Relaxed structures from a DFT study of the etch step NF3(g) → F (on 1 Si) + NF2 (on 1 Si) (NF3 breaking its N-F bond) on bare NiSi(010), in the setting Pnma, whose b is the shortest axis

They can include metastable forms and reference structures, such as a clean host or a free molecule. Learned potentials proposed many of the starting structures, and made any amorphous part.

A slab (F3NNi40Si40), relaxed in r2SCAN+rVV10 with the first 32 atoms held:
84
Lattice="10.1792 0 0 0 11.0949 0 0 0 22.5" pbc="T T F"
Si 4.181 0.468 6
Si 9.271 0.468 6
Si 1.636 2.305 6
Si 6.726 2.305 6
Ni 5.048 3.819 6
Ni 10.138 3.819 6
Ni 2.503 4.502 6
Ni 7.593 4.502 6
Si 4.181 6.016 6
Si 9.271 6.016 6
Si 1.636 7.853 6
Si 6.726 7.853 6
Ni 5.048 9.367 6
Ni 10.138 9.367 6
Ni 2.503 10.049 6
Ni 7.593 10.049 6
Ni 2.586 1.045 7.674
Ni 7.676 1.045 7.674
Ni 0.041 1.728 7.674
Ni 5.131 1.728 7.674
Si 3.453 3.242 7.674
Si 8.543 3.242 7.674
Si 0.908 5.079 7.674
Si 5.998 5.079 7.674
Ni 2.586 6.593 7.674
Ni 7.676 6.593 7.674
Ni 0.041 7.276 7.674
Ni 5.131 7.276 7.674
Si 3.453 8.79 7.674
Si 8.543 8.79 7.674
Si 0.908 10.626 7.674
Si 5.998 10.626 7.674
Si 4.181 5.836 9.187
Si 9.257 5.841 9.19
Si 1.633 8.029 9.184
Si 6.729 8.025 9.185
Ni 5.016 9.464 9.341
Si 4.167 0.567 9.415
Si 9.257 0.572 9.42
Si 1.631 2.199 9.424
Si 6.704 2.198 9.418
Ni 5.026 3.718 9.367
Ni 10.124 3.717 9.359
Ni 2.48 4.39 9.385
Ni 7.546 4.391 9.383
Ni 10.105 9.47 9.359
Ni 7.575 10.149 9.367
Ni 2.482 10.152 9.366
Ni 2.581 6.617 10.603
Ni 7.649 6.6 10.618
Ni 0.033 7.263 10.608
Ni 5.124 7.264 10.594
Si 0.869 5.17 10.894
Si 3.428 8.719 10.9
Si 8.506 8.702 10.902
Si 5.909 5.149 10.965
Ni 7.631 1.094 11.241
Ni 5.095 1.643 11.241
Ni 0.006 1.664 11.247
Si 8.618 3.317 11.16
Si 3.588 3.356 11.226
Si 0.957 10.55 11.172
Si 6.036 10.526 11.163
Ni 2.558 1.107 11.253
Si 6.668 2.807 12.516
Ni 7.569 4.935 12.484
Ni 2.465 4.96 12.478
Si 4.219 6.513 12.546
Ni 5.011 8.899 12.522
Ni 10.096 8.92 12.505
Si 1.592 2.794 12.552
Ni 10.07 4.217 12.615
Si 9.351 6.436 12.573
Si 1.706 7.44 12.568
Si 6.824 7.441 12.583
Ni 2.429 9.656 12.612
Ni 7.519 9.664 12.607
Si 4.134 11.077 12.62
Si 9.219 11.092 12.613
Ni 4.988 4.3 12.843
N 4.635 3.892 14.799
F 4.232 2.591 15.101
F 3.669 4.636 15.449
F 5.719 4.047 15.65

A slab (F3NNi40Si40), relaxed in r2SCAN+rVV10 with the first 32 atoms held:
84
Lattice="10.1792 0 0 0 11.0949 0 0 0 22.5" pbc="T T F"
Si 4.181 0.468 6
Si 9.271 0.468 6
Si 1.636 2.305 6
Si 6.726 2.305 6
Ni 5.048 3.819 6
Ni 10.138 3.819 6
Ni 2.503 4.502 6
Ni 7.593 4.502 6
Si 4.181 6.016 6
Si 9.271 6.016 6
Si 1.636 7.853 6
Si 6.726 7.853 6
Ni 5.048 9.367 6
Ni 10.138 9.367 6
Ni 2.503 10.049 6
Ni 7.593 10.049 6
Ni 2.586 1.045 7.674
Ni 7.676 1.045 7.674
Ni 0.041 1.728 7.674
Ni 5.131 1.728 7.674
Si 3.453 3.242 7.674
Si 8.543 3.242 7.674
Si 0.908 5.079 7.674
Si 5.998 5.079 7.674
Ni 2.586 6.593 7.674
Ni 7.676 6.593 7.674
Ni 0.041 7.276 7.674
Ni 5.131 7.276 7.674
Si 3.453 8.79 7.674
Si 8.543 8.79 7.674
Si 0.908 10.626 7.674
Si 5.998 10.626 7.674
Si 4.167 5.84 9.189
Si 9.27 5.834 9.186
Si 1.64 8.026 9.184
Si 6.723 8.03 9.183
Ni 10.106 9.465 9.342
Si 4.168 0.572 9.42
Si 9.256 0.568 9.415
Si 1.614 2.197 9.418
Si 6.72 2.199 9.424
Ni 5.034 3.717 9.36
Ni 10.115 3.717 9.367
Ni 2.457 4.389 9.384
Ni 7.57 4.389 9.385
Ni 5.015 9.471 9.359
Ni 2.486 10.15 9.367
Ni 7.571 10.153 9.367
Ni 2.559 6.601 10.615
Ni 7.67 6.616 10.601
Ni 0.035 7.264 10.59
Ni 5.122 7.263 10.607
Si 5.958 5.17 10.893
Si 3.415 8.701 10.902
Si 8.518 8.718 10.898
Si 0.819 5.15 10.964
Ni 2.54 1.095 11.241
Ni 0.005 1.643 11.242
Ni 5.095 1.664 11.248
Si 3.53 3.317 11.162
Si 8.678 3.357 11.227
Si 0.947 10.526 11.165
Si 6.046 10.55 11.173
Ni 7.647 1.108 11.254
Si 1.578 2.81 12.514
Ni 2.48 4.939 12.483
Ni 7.554 4.962 12.479
Si 9.307 6.516 12.543
Ni 5.006 8.918 12.504
Ni 10.101 8.896 12.521
Si 6.682 2.795 12.553
Ni 4.981 4.219 12.616
Si 4.262 6.437 12.572
Si 1.733 7.438 12.582
Si 6.794 7.437 12.567
Ni 2.429 9.661 12.608
Ni 7.518 9.653 12.611
Si 4.128 11.091 12.612
Si 9.221 11.076 12.618
Ni 10.078 4.304 12.843
N 9.738 3.917 14.807
F 9.392 2.606 15.135
F 8.742 4.633 15.445
F 0.636 4.136 15.652

A slab (F3NNi40Si40), relaxed in r2SCAN+rVV10 with the first 32 atoms held:
84
Lattice="10.1792 0 0 0 11.0949 0 0 0 22.5" pbc="T T F"
Si 4.181 0.468 6
Si 9.271 0.468 6
Si 1.636 2.305 6
Si 6.726 2.305 6
Ni 5.048 3.819 6
Ni 10.138 3.819 6
Ni 2.503 4.502 6
Ni 7.593 4.502 6
Si 4.181 6.016 6
Si 9.271 6.016 6
Si 1.636 7.853 6
Si 6.726 7.853 6
Ni 5.048 9.367 6
Ni 10.138 9.367 6
Ni 2.503 10.049 6
Ni 7.593 10.049 6
Ni 2.586 1.045 7.674
Ni 7.676 1.045 7.674
Ni 0.041 1.728 7.674
Ni 5.131 1.728 7.674
Si 3.453 3.242 7.674
Si 8.543 3.242 7.674
Si 0.908 5.079 7.674
Si 5.998 5.079 7.674
Ni 2.586 6.593 7.674
Ni 7.676 6.593 7.674
Ni 0.041 7.276 7.674
Ni 5.131 7.276 7.674
Si 3.453 8.79 7.674
Si 8.543 8.79 7.674
Si 0.908 10.626 7.674
Si 5.998 10.626 7.674
Si 4.18 5.848 9.194
Si 9.268 5.851 9.194
Si 1.634 8.02 9.193
Si 6.726 8.018 9.194
Si 4.164 0.571 9.425
Si 9.253 0.571 9.423
Si 1.62 2.201 9.426
Si 6.707 2.202 9.425
Ni 5.028 3.721 9.367
Ni 10.119 3.722 9.367
Ni 2.473 4.399 9.361
Ni 7.561 4.402 9.355
Ni 5.017 9.466 9.354
Ni 10.105 9.466 9.353
Ni 2.483 10.147 9.369
Ni 7.573 10.146 9.367
Ni 2.58 6.607 10.623
Ni 7.67 6.606 10.629
Ni 0.035 7.264 10.627
Ni 5.126 7.262 10.624
Si 0.874 5.162 10.905
Si 5.964 5.158 10.911
Si 3.423 8.711 10.907
Si 8.511 8.712 10.909
Si 3.501 3.321 11.173
Si 8.578 3.319 11.161
Si 0.94 10.548 11.165
Si 6.037 10.544 11.165
Ni 2.539 1.101 11.256
Ni 7.629 1.101 11.251
Ni 5.085 1.667 11.256
Ni 10.17 1.668 11.252
Ni 2.461 4.944 12.508
Ni 7.553 4.942 12.514
Ni 5.008 8.92 12.516
Ni 10.095 8.924 12.519
Si 1.574 2.777 12.596
Si 6.674 2.775 12.609
Ni 4.972 4.21 12.623
Ni 10.054 4.202 12.605
Si 4.254 6.433 12.58
Si 9.349 6.426 12.584
Si 1.715 7.444 12.581
Si 6.808 7.443 12.586
Ni 2.42 9.668 12.606
Ni 7.513 9.667 12.611
Si 4.124 11.087 12.607
Si 9.214 11.094 12.621
N 3.808 2.317 15.283
F 4.303 3.607 15.439
F 4.794 1.567 15.894
F 2.805 2.288 16.225
